Relaxed structures from a DFT study of these cases:
- a Ga vacancy with added H near the interface of amorphous SiO2 on amorphous InGaZnO4 (model 2)
- a Ga vacancy near the interface of amorphous SiO2 on amorphous InGaZnO4 (model 2)

They can include metastable forms and reference structures, such as a clean host or a free molecule. Learned potentials proposed many of the starting structures, and made any amorphous part.

A periodic cell (Ga19In20O150Si35Zn20, charge +1), relaxed in r2SCAN:
244
Lattice="11 0 0 0 11 0 0 0 26.7144" pbc="T T T"
O 3.429 9.147 0.004
In 8.389 5.908 0.123
In 10.943 9.078 0.054
Zn 9.007 1.214 0.233
O 6.965 1.556 0.197
Zn 10.72 3.573 0.578
O 7.176 4.063 0.598
O 6.62 6.994 0.721
Zn 5.849 0.25 0.927
O 6.737 9.558 0.897
O 9.691 10.591 1.027
Ga 2.498 10.552 1.063
Zn 2.665 7.614 1.173
O 9.66 7.853 1.276
Zn 2.379 2.542 1.721
O 3.926 6.282 1.683
O 4.197 0.047 1.755
O 9.556 2.464 1.796
O 1.441 9.186 1.796
O 1.054 4.079 1.969
O 9.062 5.383 2.095
O 1.598 0.863 2.161
In 8.405 9.283 2.273
Zn 10.663 6.641 2.365
Zn 10.532 0.74 2.456
In 7.874 3.458 2.565
In 5.697 6.651 2.594
O 1.454 6.843 2.927
O 3.504 3.316 3.029
In 2.798 5.249 3.141
O 6.613 2.019 3.4
Ga 4.55 10.233 3.404
O 7.434 7.646 3.465
Ga 1.639 8.587 3.619
O 8.893 10.831 3.61
In 0.057 3.581 3.702
O 6.751 5.068 3.677
O 3.545 8.714 3.696
Ga 8.484 6.011 3.841
O 6.344 10.172 3.759
Zn 4.807 2.35 4.016
Zn 1.878 0.803 4.255
O 0.105 1.627 4.256
O 9.154 4.07 4.329
O 3.833 0.584 4.447
O 4.413 6.183 4.431
O 10.053 6.768 4.432
Ga 7.317 0.67 4.48
O 0.92 9.986 4.622
O 1.528 4.598 5.048
Zn 6.85 8.657 5.125
Zn 10.06 0.095 5.182
Ga 5.741 5.092 5.349
Ga 3.7 7.635 5.463
O 1.784 7.748 5.546
O 4.612 3.562 5.675
O 8.588 1.324 5.793
O 5.011 8.921 5.978
Ga 2.745 3.544 6.069
In 0.258 6.284 6.101
O 6.117 0.899 6.163
O 2.313 1.736 6.23
O 6.634 6.639 6.166
O 8.251 9.498 6.185
In 9.073 3.275 6.279
In 4.269 10.968 6.439
O 7.075 4.109 6.498
Ga 1.08 9.42 6.466
O 10.966 10.899 6.928
O 9.538 5.284 7.003
O 3.946 6.606 7.067
Zn 5.998 2.65 7.22
Zn 7.76 0.228 7.296
O 2.672 9.845 7.284
Ga 0.849 1.431 7.391
O 10.811 2.942 7.387
Ga 7.732 5.734 7.374
Zn 5.539 7.648 7.522
O 10.891 8.288 7.537
Ga 9.061 8.76 7.636
O 2.802 3.974 7.848
O 1.133 6.056 8.138
Ga 2.98 5.759 8.354
O 8.303 7.282 8.425
O 4.454 0.581 8.515
O 7.423 1.816 8.508
Zn 0.045 4.418 8.695
Zn 3.314 2.352 8.836
O 8.327 9.981 8.863
O 5.44 8.744 9.019
O 1.68 1.351 9.056
O 6.962 5.339 9.087
In 3.565 9.676 9.164
O 5.115 3.089 9.257
Ga 0.638 7.673 9.278
O 9.989 1.387 9.844
Ga 8.584 2.542 9.79
O 9.287 4.216 9.775
O 2.492 7.871 9.759
O 4.044 5.775 9.892
Ga 8.689 5.987 9.851
In 5.886 1.219 9.957
Ga 5.543 4.711 10.066
Zn 9.72 10.52 10.139
O 10.479 6.588 10.24
In 7.035 8.786 10.325
Ga 0.625 2.053 10.404
O 0.959 3.839 10.438
O 0.153 9.214 10.432
O 3.761 1.678 11.122
O 3.378 10.605 11.051
O 7.996 7.032 11.224
Ga 3.583 7.059 11.248
O 6.09 10.56 11.236
O 7.509 2.046 11.252
Zn 0.445 5.214 11.582
O 8.632 9.685 11.633
O 5.337 7.783 11.81
In 1.49 10.09 11.794
O 0.731 1.064 11.927
O 5.963 4.707 11.869
In 9.751 7.975 12.224
O 3.541 2.163 12.251
O 2.717 5.804 12.391
O 2.82 8.46 12.489
In 7.525 0.279 12.609
In 4.572 9.655 12.602
Zn 7.088 3.356 12.733
In 6.821 6.357 12.863
O 10.926 6.422 12.899
Zn 1.522 7.261 13.456
O 0.382 9.154 13.478
O 6.304 1.875 13.634
O 8.201 4.607 13.73
In 0.999 1.892 13.785
O 2.202 0.002 13.886
O 10.446 3.178 13.889
O 8.299 7.544 13.864
O 8.839 0.411 14.089
O 5.663 10.508 14.114
In 3.49 5.198 14.168
O 5.328 6.326 14.423
O 2.482 3.29 14.527
Si 1.133 10.045 14.637
Si 5.682 0.983 14.824
Si 9.299 3.916 14.754
O 0.102 0.155 15.249
O 2.285 6.613 15.217
O 4.226 1.491 15.338
Si 8.282 7.975 15.428
Si 9.487 10.811 15.395
O 9.279 9.226 15.601
O 8.404 2.903 15.682
Si 5.415 7.343 15.726
O 6.712 8.271 15.737
O 4.157 8.355 15.705
Si 3.33 2.717 15.803
O 1.656 9.109 15.825
O 10.034 4.875 15.881
O 4.221 4.094 16.116
O 6.573 1.062 16.173
Si 2.662 7.895 16.154
O 8.659 6.901 16.551
O 9.049 0.543 16.75
Si 7.959 1.726 16.686
O 2.349 2.3 16.987
O 5.291 6.352 17.001
Si 9.523 5.699 17.181
Si 4.873 4.866 17.446
O 2.638 7.62 17.721
O 6.121 4.042 17.957
O 0.486 0.919 18.24
O 7.881 2.251 18.207
O 8.607 4.809 18.165
O 10.661 6.324 18.158
Si 1.765 1.917 18.446
O 3.736 4.885 18.572
Si 7.535 3.741 18.694
O 1.283 3.268 19.179
O 2.913 1.15 19.311
Si 2.644 7.992 19.295
O 9.883 9.831 19.26
Si 10.784 0.175 19.506
O 3.099 9.514 19.552
Si 10.911 6.65 19.739
O 1.179 7.646 19.854
Si 3.84 5.447 20.106
O 3.686 7.045 20.066
O 9.857 1.225 20.332
O 7.433 3.796 20.296
Si 2.634 10.874 20.298
O 0.163 5.237 20.517
O 9.722 7.5 20.459
O 1.037 10.793 20.482
Si 1.246 4.029 20.611
Si 9.315 9.061 20.614
O 5.291 5.191 20.686
O 2.688 4.695 20.936
O 7.721 9.117 20.959
Si 6.476 4.423 21.441
O 3.323 0.083 21.733
O 0.991 2.897 21.741
Si 9.377 0.667 21.784
O 9.87 10.072 21.817
O 7.759 0.603 21.891
O 5.607 9.98 22.209
Si 7.205 10.083 22.186
O 5.801 3.228 22.291
O 7.243 5.492 22.343
O 10.023 1.6 22.926
Si 4.373 10.745 22.912
Si 0.457 2.328 23.152
O 9.56 5.025 23.413
O 8.762 7.447 23.38
O 4.952 1.091 23.602
Si 8.209 5.924 23.561
Si 5.292 2.662 23.693
O 7.785 9.782 23.677
O 1.361 1.275 24.016
O 3.71 9.846 24.08
O 3.909 3.379 24.21
O 0.467 3.55 24.195
O 0.889 6.071 24.262
Si 8.805 8.725 24.375
Si 10.738 4.947 24.488
O 6.443 2.961 24.806
O 3.204 7.343 24.776
O 10.239 9.237 24.841
O 7.533 5.706 24.983
Si 3.922 8.73 25.237
Si 2.013 6.416 25.373
O 5.524 8.492 25.395
Si 1.15 1.319 25.637
Si 3.41 3.564 25.733
O 8.086 8.267 25.786
O 2.685 4.993 25.916
O 10.206 4.967 26.044
O 10.728 1.897 26.159
O 2.337 2.389 26.266
O 1.438 10.86 26.26
Si 6.329 3.016 26.422
Si 6.652 8.339 26.521
O 1.271 7.209 26.573
O 4.706 3.237 26.705

A periodic cell (Ga19In20O150Si35Zn20, charge +1), relaxed in r2SCAN:
244
Lattice="11 0 0 0 11 0 0 0 26.7144" pbc="T T T"
In 8.366 5.823 0.105
In 10.97 9.047 0.08
O 3.45 9.109 0.058
Zn 9.005 1.186 0.243
O 6.973 1.482 0.173
Zn 10.701 3.548 0.641
O 7.213 3.987 0.57
O 6.627 6.932 0.717
O 6.765 9.505 0.914
Zn 5.872 0.198 0.96
O 9.712 10.567 1.027
Ga 2.52 10.538 1.098
Zn 2.652 7.598 1.214
O 9.702 7.83 1.306
Zn 2.34 2.569 1.748
O 3.917 6.275 1.703
O 4.213 0.033 1.782
O 9.524 2.422 1.805
O 1.444 9.181 1.824
O 0.999 4.081 2.051
O 9.054 5.352 2.105
O 1.614 0.861 2.177
In 8.448 9.246 2.28
Zn 10.677 6.578 2.368
Zn 10.547 0.75 2.461
In 7.878 3.449 2.594
In 5.696 6.662 2.589
O 3.523 3.348 2.986
O 1.451 6.848 2.97
In 2.808 5.263 3.2
O 6.591 2.01 3.371
O 7.443 7.65 3.455
Ga 4.556 10.27 3.452
O 8.937 10.834 3.578
O 6.729 5.076 3.651
Ga 1.612 8.601 3.652
O 3.518 8.777 3.743
In 0.046 3.618 3.838
O 6.355 10.19 3.773
Ga 8.463 5.991 3.851
Zn 4.809 2.416 4.037
Zn 1.91 0.846 4.274
O 0.14 1.634 4.261
O 9.117 4.059 4.417
O 4.426 6.271 4.426
O 10.033 6.749 4.443
O 3.852 0.633 4.476
Ga 7.326 0.684 4.453
O 0.869 10.024 4.631
O 1.539 4.644 5.105
Zn 6.854 8.677 5.122
Zn 10.084 0.098 5.182
Ga 5.716 5.152 5.336
Ga 3.713 7.733 5.468
O 4.556 3.656 5.637
O 1.78 7.805 5.567
O 8.623 1.297 5.702
O 5.025 9.015 6.027
In 0.227 6.329 6.11
O 6.663 6.734 6.12
O 8.256 9.583 6.126
O 6.155 1.047 6.173
Ga 2.764 3.619 6.173
O 2.393 1.796 6.261
In 8.996 3.225 6.436
O 7.013 4.217 6.421
In 4.287 0.125 6.506
Ga 1.082 9.48 6.477
O 0.002 10.996 6.946
O 3.966 6.672 7.032
O 9.535 5.271 7.112
Zn 7.733 0.384 7.335
Zn 6.042 2.739 7.311
O 10.888 2.971 7.345
Ga 7.731 5.779 7.322
O 2.667 9.952 7.276
Ga 0.962 1.484 7.433
Zn 5.587 7.699 7.505
O 10.834 8.353 7.458
Ga 9.014 8.841 7.583
O 2.732 4.179 7.92
O 1.034 6.14 8.126
O 7.916 2.273 8.161
Ga 2.93 6.025 8.374
O 8.244 7.372 8.379
O 4.827 0.282 8.543
Zn 0.059 4.434 8.617
O 8.309 10.106 8.807
O 5.198 3.082 9.042
O 7.064 5.29 9.046
O 1.775 1.483 9.105
In 3.643 9.614 9.094
Ga 0.608 7.78 9.204
O 5.383 8.414 9.214
Zn 3.074 3.046 9.396
O 2.541 7.749 9.518
Ga 8.554 2.685 9.836
O 4.111 5.739 9.844
Ga 8.644 6.112 9.826
Ga 5.604 4.651 9.977
Zn 9.788 10.582 10.024
O 9.946 1.495 10.098
O 9.354 4.373 10.12
O 0.385 9.477 10.098
O 0.963 3.87 10.349
O 10.387 6.875 10.275
In 7.045 8.935 10.301
In 5.169 1.253 10.377
Ga 0.659 2.063 10.463
O 3.511 10.513 10.98
O 7.316 2.108 11.124
O 3.649 2.482 11.087
Ga 3.739 7.126 11.064
O 7.904 7.123 11.201
O 6.082 10.573 11.348
Zn 10.969 5.096 11.431
O 8.731 9.732 11.546
In 1.598 10.112 11.659
O 5.938 4.742 11.786
O 0.905 1.094 12.005
O 2.507 5.795 11.994
O 5.296 7.79 11.965
In 9.669 7.952 12.243
O 2.732 8.263 12.255
In 7.629 0.386 12.463
O 2.796 4.506 12.462
Zn 6.941 3.361 12.681
In 4.47 9.644 12.725
In 6.752 6.385 12.822
O 10.798 6.307 12.874
Zn 1.448 7.14 13.227
O 0.382 9.071 13.315
O 6.282 1.812 13.617
O 8.063 4.717 13.614
O 2.536 10.524 13.741
O 9.117 0.666 13.804
In 0.751 1.993 13.797
O 10.352 3.418 13.776
O 8.243 7.58 13.868
O 5.744 10.396 14.183
In 3.537 4.975 14.316
O 5.301 6.181 14.448
Si 1.264 9.866 14.457
O 2.411 2.972 14.616
Si 9.171 4.094 14.649
Si 5.779 0.871 14.844
O 0.3 0.112 14.987
O 2.26 6.474 15.046
Si 9.618 10.975 15.142
Si 8.242 8.104 15.399
O 9.073 9.491 15.391
O 4.334 1.323 15.453
O 8.269 3.046 15.522
O 4.102 8.188 15.716
O 1.549 8.912 15.719
O 9.861 5.017 15.821
Si 5.378 7.193 15.754
O 6.665 8.129 15.807
Si 3.309 2.458 15.861
O 6.78 0.986 16.126
O 4.14 3.911 16.139
Si 2.583 7.722 16.069
O 9.362 0.842 16.465
Si 8.093 1.834 16.559
O 8.901 7.239 16.577
O 5.246 6.167 17.009
O 2.38 2.082 17.083
Si 9.424 5.831 17.153
Si 4.811 4.686 17.464
O 2.505 7.437 17.639
O 6.02 3.794 17.96
O 8.287 5.042 17.996
O 8.103 2.369 18.082
O 10.591 6.159 18.223
O 0.481 0.769 18.305
Si 1.752 1.769 18.532
Si 7.51 3.771 18.613
O 3.679 4.726 18.587
O 1.272 3.146 19.216
Si 2.581 7.852 19.212
O 9.83 9.715 19.304
O 2.888 1.02 19.417
O 3.034 9.38 19.451
Si 10.767 0.03 19.564
Si 10.873 6.522 19.786
O 1.144 7.514 19.843
O 3.655 6.933 19.973
Si 3.817 5.342 20.099
O 7.459 3.802 20.221
Si 2.604 10.688 20.316
O 9.866 1.11 20.38
O 9.702 7.386 20.516
O 1.012 10.599 20.525
Si 1.24 3.918 20.645
O 0.144 5.115 20.564
O 5.287 5.131 20.656
Si 9.287 8.946 20.672
O 2.678 4.606 20.961
O 7.698 9.008 21.023
Si 6.503 4.393 21.4
O 3.301 10.843 21.745
Si 9.372 0.567 21.832
O 0.995 2.784 21.768
O 7.751 0.51 21.917
O 9.852 9.966 21.864
Si 7.202 9.993 22.243
O 5.847 3.199 22.269
O 7.281 5.465 22.291
O 5.61 9.871 22.282
Si 4.366 10.659 22.938
O 10.017 1.509 22.967
Si 0.448 2.249 23.188
O 9.575 4.984 23.417
O 8.781 7.403 23.389
O 4.92 1.065 23.509
Si 8.219 5.878 23.544
Si 5.304 2.62 23.66
O 7.8 9.728 23.733
O 1.363 1.215 24.054
O 3.933 3.346 24.201
O 0.459 3.494 24.2
O 3.72 9.833 24.163
O 0.903 6.015 24.293
Si 8.83 8.665 24.406
Si 10.744 4.896 24.505
O 6.457 2.874 24.78
O 3.209 7.316 24.81
O 7.516 5.647 24.95
O 10.264 9.18 24.864
Si 3.936 8.692 25.291
Si 2.026 6.373 25.403
O 5.54 8.451 25.421
Si 1.167 1.287 25.676
Si 3.438 3.523 25.731
O 8.112 8.186 25.808
O 2.714 4.952 25.927
O 10.199 4.914 26.055
O 10.751 1.872 26.201
O 2.357 2.362 26.276
O 1.46 10.827 26.294
Si 6.352 2.945 26.4
Si 6.674 8.289 26.538
O 1.279 7.161 26.603
O 4.738 3.19 26.689

A periodic cell (Ga19In20O150Si35Zn20, charge +1), relaxed in r2SCAN:
244
Lattice="11 0 0 0 11 0 0 0 26.7144" pbc="T T T"
In 8.348 5.793 0.096
O 3.455 9.123 0.066
In 10.967 9.052 0.092
O 6.97 1.464 0.181
Zn 9.01 1.185 0.256
Zn 10.703 3.548 0.643
O 7.217 3.965 0.566
O 6.636 6.92 0.737
O 6.764 9.489 0.941
Zn 5.864 0.179 0.964
O 9.72 10.572 1.033
Ga 2.515 10.553 1.101
Zn 2.654 7.613 1.219
O 9.71 7.844 1.337
O 3.912 6.299 1.736
O 4.207 0.042 1.798
O 9.523 2.436 1.826
Zn 2.338 2.588 1.758
O 1.458 9.186 1.838
O 0.992 4.104 2.056
O 9.03 5.359 2.124
O 1.605 0.878 2.174
In 8.46 9.259 2.301
Zn 10.667 6.58 2.388
Zn 10.535 0.752 2.477
In 7.867 3.456 2.613
In 5.693 6.682 2.614
O 3.507 3.368 3.016
O 1.436 6.858 3.009
In 2.798 5.284 3.229
O 6.573 2.029 3.4
O 7.424 7.665 3.494
Ga 4.531 10.303 3.479
O 8.908 10.839 3.597
O 6.71 5.087 3.684
Ga 1.602 8.614 3.67
In 0.022 3.636 3.83
O 3.505 8.803 3.8
O 6.317 10.208 3.832
Ga 8.447 6 3.872
Zn 4.792 2.434 4.07
Zn 1.89 0.839 4.259
O 0.147 1.664 4.285
O 3.82 0.664 4.5
Ga 7.335 0.694 4.456
O 9.108 4.075 4.454
O 4.401 6.292 4.462
O 10.01 6.761 4.475
O 0.864 10.037 4.642
Zn 10.079 0.173 5.208
O 1.499 4.642 5.154
Zn 6.813 8.694 5.155
Ga 5.692 5.171 5.365
Ga 3.685 7.756 5.503
O 1.748 7.814 5.614
O 8.583 1.344 5.719
O 4.528 3.677 5.681
In 0.192 6.339 6.146
O 4.996 9.03 6.115
O 6.096 1.057 6.24
Ga 2.732 3.615 6.211
O 6.607 6.735 6.185
O 8.185 9.605 6.188
O 2.396 1.793 6.352
In 4.245 0.155 6.544
In 9.009 3.232 6.482
O 6.992 4.221 6.459
Ga 1.026 9.5 6.484
O 10.979 0.01 7.005
O 3.924 6.704 7.073
O 9.514 5.276 7.174
Zn 7.715 0.393 7.32
Zn 6.013 2.746 7.312
O 2.614 9.988 7.292
Ga 7.689 5.758 7.367
Ga 0.972 1.469 7.517
O 10.857 2.943 7.529
O 10.78 8.352 7.471
Zn 5.533 7.729 7.569
Ga 8.955 8.824 7.613
O 2.657 4.176 7.96
O 7.92 2.274 8.203
O 1.012 6.178 8.208
Ga 2.893 5.996 8.369
O 8.146 7.362 8.388
O 4.779 0.265 8.646
Zn 0.114 4.452 8.734
O 8.243 10.09 8.855
O 5.158 3.042 9.075
O 7.1 5.208 9.146
In 3.493 9.718 9.142
O 1.801 1.458 9.215
Ga 0.605 7.821 9.225
O 5.243 8.347 9.365
Zn 2.975 3.105 9.523
O 2.557 7.803 9.608
Ga 8.577 2.756 9.828
O 4.13 5.681 9.786
Ga 8.665 6.164 9.837
Ga 5.596 4.582 10.03
O 0.437 9.576 10.025
Zn 9.768 10.582 9.982
O 9.415 4.421 10.194
O 9.888 1.501 10.257
O 10.307 7.058 10.274
In 5.338 1.333 10.359
In 6.977 9.025 10.405
Ga 0.626 2.024 10.522
O 1.003 3.828 10.516
Ga 4.132 7.282 10.715
O 7.325 2.255 11.138
O 4.03 2.93 11.242
O 7.88 7.18 11.188
O 3.463 10.263 11.152
O 6.119 10.715 11.417
O 8.734 9.806 11.578
Zn 10.76 4.745 11.732
In 1.51 10.12 11.706
O 5.794 4.864 11.889
O 5.397 7.982 11.969
O 0.986 1.104 12.066
O 3.072 6.515 12.19
In 9.701 7.98 12.194
In 7.782 0.508 12.465
O 3.444 3.121 12.564
Zn 6.858 3.438 12.711
In 6.815 6.489 12.838
O 2.718 7.825 12.826
O 10.701 6.259 12.862
In 4.452 9.623 12.929
O 0.257 9.154 13.196
In 3.841 4.956 13.539
O 6.436 1.802 13.606
O 10.319 3.572 13.55
O 8.022 4.787 13.566
Zn 1.232 6.707 13.714
O 9.409 0.764 13.803
O 2.523 10.261 13.781
In 0.516 1.923 13.852
O 8.301 7.629 13.857
O 5.771 10.431 14.271
O 5.393 6.18 14.366
Si 1.197 9.661 14.445
Si 9.174 4.19 14.554
O 2.076 2.904 14.701
Si 5.774 0.944 14.836
O 2.45 6.107 15.081
O 4.28 1.428 15.217
O 0.352 10.894 15.158
Si 9.681 10.976 15.193
O 8.895 9.607 15.342
O 8.39 3.048 15.406
Si 8.21 8.151 15.382
O 1.395 8.45 15.489
O 4.064 8.122 15.603
O 9.851 5.112 15.729
Si 5.358 7.142 15.692
Si 3.222 2.52 15.751
O 6.641 8.089 15.783
O 4.109 3.908 15.983
Si 2.615 7.468 15.981
O 6.749 1.135 16.135
O 9.367 0.886 16.466
Si 8.118 1.914 16.519
O 8.97 7.348 16.542
O 5.199 6.139 16.942
O 2.545 2.031 17.112
Si 9.414 5.899 17.095
Si 4.746 4.631 17.316
O 2.516 7.397 17.571
O 6.005 3.801 17.847
O 8.215 5.149 17.879
O 8.167 2.501 18.013
O 10.581 6.142 18.18
O 0.551 0.729 18.273
Si 1.828 1.737 18.509
Si 7.473 3.863 18.53
O 3.675 4.675 18.509
Si 2.6 7.819 19.14
O 1.288 3.099 19.186
O 9.852 9.705 19.273
O 3.042 9.35 19.388
Si 10.811 0.01 19.531
O 2.923 0.994 19.452
Si 10.886 6.5 19.745
O 1.165 7.479 19.778
O 3.681 6.902 19.885
Si 3.823 5.307 20.01
O 7.452 3.877 20.14
O 9.911 1.095 20.344
Si 2.627 10.636 20.297
O 0.146 5.086 20.509
O 9.73 7.375 20.485
O 1.034 10.549 20.502
Si 1.252 3.894 20.599
O 5.271 5.112 20.624
Si 9.315 8.936 20.646
O 2.682 4.6 20.894
O 7.729 8.992 21.012
Si 6.508 4.411 21.36
O 3.314 10.744 21.735
Si 9.406 0.557 21.796
O 1.016 2.789 21.757
O 9.88 9.955 21.838
O 7.785 0.498 21.882
Si 7.239 9.985 22.231
O 5.894 3.209 22.253
O 7.285 5.48 22.261
O 5.648 9.857 22.284
O 10.038 1.503 22.935
Si 4.392 10.639 22.923
Si 0.46 2.253 23.171
O 4.918 1.075 23.443
O 9.567 4.982 23.415
O 8.777 7.399 23.393
Si 8.209 5.876 23.532
Si 5.322 2.621 23.631
O 7.834 9.735 23.727
O 1.368 1.223 24.052
O 3.954 3.348 24.189
O 0.453 3.496 24.189
O 3.762 9.847 24.179
O 0.897 6.017 24.306
Si 8.84 8.658 24.412
Si 10.737 4.895 24.502
O 6.464 2.841 24.775
O 3.2 7.333 24.817
O 7.498 5.638 24.935
O 10.278 9.157 24.872
Si 3.944 8.698 25.302
Si 2.026 6.376 25.409
O 5.544 8.434 25.445
Si 1.169 1.297 25.674
Si 3.449 3.524 25.717
O 8.115 8.183 25.817
O 2.732 4.957 25.916
O 10.187 4.908 26.054
O 10.753 1.88 26.207
O 2.36 2.373 26.27
O 1.462 10.836 26.293
Si 6.353 2.923 26.394
O 1.282 7.154 26.62
Si 6.683 8.278 26.557
O 4.743 3.185 26.682

A periodic cell (Ga19In20O150Si35Zn20, charge +2, net moment 1 μB), relaxed in r2SCAN:
244
Lattice="11 0 0 0 11 0 0 0 26.7144" pbc="T T T"
In 8.415 5.91 0.111
Zn 9.008 1.19 0.179
O 6.974 1.554 0.164
Zn 10.698 3.556 0.605
O 7.191 4.071 0.598
O 6.651 7.016 0.702
Zn 5.845 0.259 0.892
O 6.731 9.56 0.903
O 9.725 10.553 0.946
Ga 2.527 10.569 1.009
Zn 2.723 7.658 1.123
O 9.72 7.778 1.193
Zn 2.357 2.601 1.685
O 3.921 6.322 1.7
O 4.208 0.051 1.762
O 9.521 2.422 1.79
O 1.502 9.186 1.777
O 0.994 4.101 2.037
O 1.604 0.884 2.087
O 9.052 5.371 2.114
In 8.472 9.198 2.164
Zn 10.698 6.562 2.312
Zn 10.545 0.731 2.371
In 7.871 3.473 2.564
In 5.716 6.677 2.566
O 3.511 3.356 2.982
O 1.433 6.841 3
In 2.806 5.275 3.166
O 6.562 2.015 3.328
Ga 4.523 10.306 3.438
O 7.433 7.676 3.459
O 8.942 10.744 3.504
Ga 1.643 8.601 3.598
O 6.727 5.094 3.687
In 0.042 3.579 3.804
Ga 8.454 6.01 3.837
O 3.535 8.787 3.776
O 6.292 10.184 3.858
Zn 4.785 2.412 4.04
Zn 1.88 0.756 4.11
Ga 7.401 0.635 4.228
O 0.155 1.596 4.225
O 9.12 4.05 4.394
O 4.432 6.281 4.421
O 10.002 6.797 4.418
O 3.782 0.651 4.471
O 0.876 9.983 4.596
Zn 10.076 0.145 5.14
O 1.525 4.592 5.128
Zn 6.812 8.678 5.148
Ga 5.697 5.185 5.371
Ga 3.704 7.71 5.481
O 8.494 1.274 5.585
O 1.787 7.788 5.593
O 4.539 3.658 5.67
In 0.213 6.341 6.017
Ga 2.744 3.576 6.2
O 6.676 6.735 6.216
O 4.958 8.992 6.156
O 8.146 9.553 6.266
O 5.971 1 6.371
In 8.927 3.166 6.358
Ga 1.011 9.426 6.441
In 4.129 0.142 6.546
O 2.461 1.746 6.477
O 6.995 4.221 6.473
O 10.929 10.917 6.935
O 4 6.55 7.015
O 9.557 5.207 7.079
Zn 7.649 0.293 7.204
Zn 5.997 2.722 7.234
O 10.84 2.824 7.165
O 2.548 9.947 7.325
Ga 7.776 5.739 7.375
Ga 0.904 1.367 7.469
O 10.778 8.288 7.468
Zn 5.535 7.67 7.563
Ga 8.982 8.821 7.684
O 2.627 4.071 8.011
O 1.052 6.113 8.024
O 7.94 2.1 8.109
Zn 0.298 4.346 8.169
Ga 2.952 5.924 8.357
O 8.289 7.29 8.473
O 4.399 0.378 8.802
O 5.272 3.011 9.027
O 8.24 10 8.971
Zn 3.289 2.526 9.137
In 3.483 9.557 9.121
O 1.589 1.586 9.202
O 7.222 5.152 9.176
Ga 0.595 7.665 9.176
O 2.531 7.581 9.445
O 5.277 8.294 9.367
Ga 8.569 2.364 9.767
O 4.205 5.667 9.817
Ga 8.759 6.097 9.894
O 9.313 4.149 10.009
Ga 5.673 4.563 9.951
O 0.404 9.382 10.038
O 10.779 3.982 10.085
Zn 9.759 10.45 10.159
O 9.987 1.358 10.269
In 5.471 1.256 10.382
O 10.492 6.731 10.399
In 7.022 8.842 10.482
Ga 0.648 2.136 10.676
Ga 4.095 7.315 10.773
O 7.36 1.997 11.145
O 3.803 2.226 11.13
O 3.374 9.237 11.243
O 7.956 6.976 11.311
O 5.983 10.505 11.454
Zn 0.312 5.131 11.675
O 8.69 9.616 11.699
In 1.493 9.973 11.696
O 1.405 3.515 11.887
O 5.709 4.505 11.852
O 0.957 0.911 12.06
O 3.142 6.045 12.144
O 5.423 7.781 12.079
In 3.521 3.798 12.383
In 9.716 7.846 12.464
In 7.567 0.229 12.667
Zn 7.052 3.291 12.713
In 6.8 6.261 12.93
O 10.792 6.185 13.1
O 2.511 6.701 13.11
In 4.548 9.475 13.061
O 0.34 9.049 13.217
O 8.266 4.593 13.467
O 6.274 1.849 13.651
In 0.856 2.097 13.704
O 2.601 10.165 13.707
O 9.18 0.814 13.771
O 8.274 7.513 13.996
O 5.92 10.47 14.245
O 2.711 2.97 14.273
O 10.655 3.585 14.318
Si 1.231 9.683 14.447
O 5.584 5.985 14.482
Si 9.203 4.166 14.748
Zn 0.61 5.78 14.73
O 0.343 0.014 14.931
Si 5.808 0.958 14.935
Si 9.664 0.051 15.104
O 3.935 7.881 15.347
O 8.912 9.63 15.282
Si 8.09 8.226 15.447
O 4.321 1.304 15.454
O 8.275 3.184 15.615
Si 5.34 7.064 15.634
Si 3.409 2.615 15.736
O 6.489 8.224 15.71
O 1.434 8.695 15.671
O 9.739 5.358 15.789
O 1.942 6.119 15.921
O 6.817 1.107 16.191
O 4.289 3.879 16.162
Si 2.524 7.577 16.184
O 9.419 0.945 16.414
Si 8.15 1.923 16.623
O 8.718 7.478 16.73
O 2.268 2.25 16.818
O 5.248 6.236 17.018
Si 9.342 6.083 17.236
Si 4.835 4.729 17.43
O 2.86 7.909 17.709
O 6.076 3.911 18.025
O 8.178 2.464 18.132
O 8.348 5.135 18.057
O 0.516 0.9 18.208
O 10.6 6.414 18.177
Si 1.795 1.909 18.345
O 3.709 4.827 18.571
Si 7.55 3.863 18.666
O 1.333 3.248 19.124
O 2.964 1.145 19.194
Si 2.763 8.048 19.306
O 9.947 9.852 19.267
Si 10.848 0.199 19.511
Si 10.981 6.696 19.745
O 3.213 9.535 19.714
O 1.267 7.662 19.771
O 3.75 7.022 20.045
Si 3.87 5.422 20.078
O 9.903 1.252 20.312
O 7.54 3.873 20.273
Si 2.708 10.95 20.294
O 0.223 5.248 20.449
O 9.829 7.543 20.521
O 1.11 10.857 20.485
Si 1.292 4.022 20.555
Si 9.379 9.095 20.629
O 5.325 5.151 20.65
O 2.72 4.686 20.932
O 7.778 9.139 20.943
Si 6.528 4.435 21.417
O 3.393 0.264 21.72
O 0.999 2.913 21.701
O 7.786 0.634 21.845
Si 9.404 0.709 21.763
O 9.916 10.121 21.822
Si 7.232 10.116 22.147
O 5.633 10.021 22.153
O 5.887 3.214 22.265
O 7.247 5.516 22.345
O 10.028 1.65 22.911
Si 4.424 10.807 22.878
Si 0.473 2.358 23.118
O 9.562 5.047 23.431
O 8.758 7.475 23.365
O 5.045 1.1 23.632
Si 8.213 5.953 23.558
O 7.801 9.823 23.646
Si 5.36 2.679 23.672
O 1.367 1.298 23.989
O 3.741 9.874 24.017
O 3.96 3.384 24.177
O 0.49 3.571 24.176
O 0.892 6.09 24.266
Si 8.814 8.762 24.343
Si 10.751 4.956 24.491
O 3.216 7.373 24.737
O 6.495 3.012 24.794
O 10.266 9.25 24.786
O 7.538 5.757 24.987
Si 3.945 8.762 25.174
Si 2.046 6.427 25.342
O 5.541 8.507 25.363
Si 1.161 1.341 25.606
Si 3.443 3.572 25.692
O 8.105 8.34 25.774
O 2.732 5.011 25.88
O 10.229 4.96 26.057
O 10.743 1.905 26.161
O 2.349 2.416 26.24
O 1.457 10.874 26.219
Si 6.352 3.028 26.405
Si 6.663 8.361 26.492
O 1.319 7.217 26.562
O 4.728 3.237 26.68
In 10.992 9.06 26.69
O 3.46 9.188 26.663
